Relaxed structures: P-3m1 La2O2S(01-11) on P-3m1 Sm2O2S(01-11)

1 cell of La2O2S(01-11) on 1 of Sm2O2S(01-11), with [2-1-10] along [2-1-10]; the film is strained by −3.2% and −3.7% in the plane and +2.8% along its normal. The learned potential PET-MAD placed the film on the substrate, for up to three pairs of terminations. DFT then relaxed up to 6 Å on each side of the interface, with the rest of the substrate held and the rest of the film rigid, and the same atoms of each slab alone.

The interface (12 La, 24 O, 12 S and 12 Sm atoms), relaxed in r2SCAN+rVV10:
60
Lattice="3.8919 0 0 1.946 7.5179 0 0 0 50.4" pbc="T T F"
O 3.892 3.267 7.686
Sm 1.944 2.297 8.227
S 1.947 7.441 8.227
Sm 3.891 5.283 8.617
O 1.946 4.319 9.293
O 1.948 1.729 10.384
Sm 3.892 0.71 11.033
S 3.89 6.01 11.265
Sm 1.947 3.784 11.433
O 3.894 2.792 12.088
O 3.892 0.251 13.238
Sm 3.892 6.726 13.972
S 1.946 4.533 14.129
Sm 3.892 2.341 14.286
O 1.946 1.298 15.02
O 3.892 6.258 16.251
Sm 1.946 5.215 16.985
S 3.892 3.022 17.142
Sm 1.946 0.83 17.299
O 1.946 7.305 18.033
O 1.946 4.754 19.258
Sm 3.892 3.718 19.983
S 1.946 1.527 20.142
Sm 1.946 6.852 20.303
O 3.892 5.814 21.025
O 3.892 3.266 22.258
Sm 1.946 2.236 22.987
S 3.893 0.034 23.136
Sm 3.893 5.362 23.296
O 1.947 4.338 24.022
O 1.947 1.783 25.261
La 3.893 0.684 26.078
S 3.893 6.031 26.229
La 1.947 3.868 26.409
O 3.893 2.777 27.224
O 3.893 0.209 28.471
La 3.893 6.643 29.29
S 1.947 4.473 29.449
La 3.893 2.301 29.612
O 1.948 1.214 30.431
O 3.893 6.16 31.682
La 1.947 5.082 32.498
S 3.893 2.914 32.661
La 1.948 0.746 32.823
O 1.947 7.186 33.64
O 1.948 4.632 34.893
La 3.893 3.554 35.709
S 1.947 1.386 35.872
La 1.948 6.736 36.035
O 3.893 5.658 36.852
O 3.893 3.104 38.104
La 1.946 2.015 38.876
S 1.946 7.352 39.045
La 3.891 5.182 39.255
O 1.946 4.098 40.059
O 1.947 1.517 41.186
La 3.891 0.466 41.986
La 1.943 3.588 42.435
S 3.891 5.847 42.423
O 3.891 2.476 43.052

The slab of P-3m1 Sm2O2S(01-11) alone (12 O, 6 S and 12 Sm atoms), relaxed in r2SCAN+rVV10:
30
Lattice="3.8919 0 0 1.946 7.5179 0 0 0 30.24" pbc="T T F"
O 3.892 3.267 7.169
Sm 1.944 2.297 7.709
S 1.947 7.441 7.71
Sm 3.891 5.283 8.1
O 1.946 4.319 8.775
O 1.948 1.729 9.867
Sm 3.892 0.71 10.516
S 3.89 6.01 10.747
Sm 1.947 3.784 10.915
O 3.894 2.792 11.57
O 3.892 0.251 12.72
Sm 3.892 6.726 13.454
S 1.946 4.533 13.611
Sm 3.892 2.341 13.769
O 1.946 1.298 14.503
O 3.892 6.258 15.733
Sm 1.946 5.215 16.467
S 3.892 3.022 16.624
Sm 1.946 0.83 16.781
O 1.946 7.305 17.515
O 1.946 4.761 18.741
Sm 3.892 3.716 19.438
S 1.946 1.512 19.617
Sm 1.946 6.837 19.828
O 3.892 5.791 20.54
O 3.892 3.188 21.653
Sm 1.946 2.183 22.383
S 3.892 0.031 22.766
Sm 3.892 5.237 22.783
O 1.946 4.209 23.374

The strained slab of P-3m1 La2O2S(01-11) alone (12 La, 12 O and 6 S atoms), relaxed in r2SCAN+rVV10:
30
Lattice="3.8919 0 0 1.946 7.5179 0 0 0 30.72" pbc="T T F"
O 1.95 1.928 6.525
La 3.896 0.822 7.161
S 3.896 6.087 7.212
La 1.95 3.942 7.596
O 3.896 2.887 8.402
O 3.896 0.289 9.537
La 3.896 6.725 10.346
S 1.95 4.55 10.555
La 3.897 2.372 10.729
O 1.951 1.278 11.523
O 3.897 6.245 12.77
La 1.95 5.167 13.586
S 3.897 2.999 13.749
La 1.95 0.831 13.911
O 1.95 7.271 14.728
O 1.951 4.717 15.981
La 3.896 3.639 16.798
S 1.95 1.471 16.96
La 1.951 6.821 17.123
O 3.896 5.743 17.94
O 3.897 3.189 19.192
La 1.949 2.099 19.964
S 1.949 7.437 20.133
La 3.894 5.266 20.344
O 1.949 4.183 21.147
O 1.95 1.601 22.274
La 3.894 0.551 23.075
La 1.946 3.672 23.523
S 3.894 5.932 23.511
O 3.894 2.561 24.14
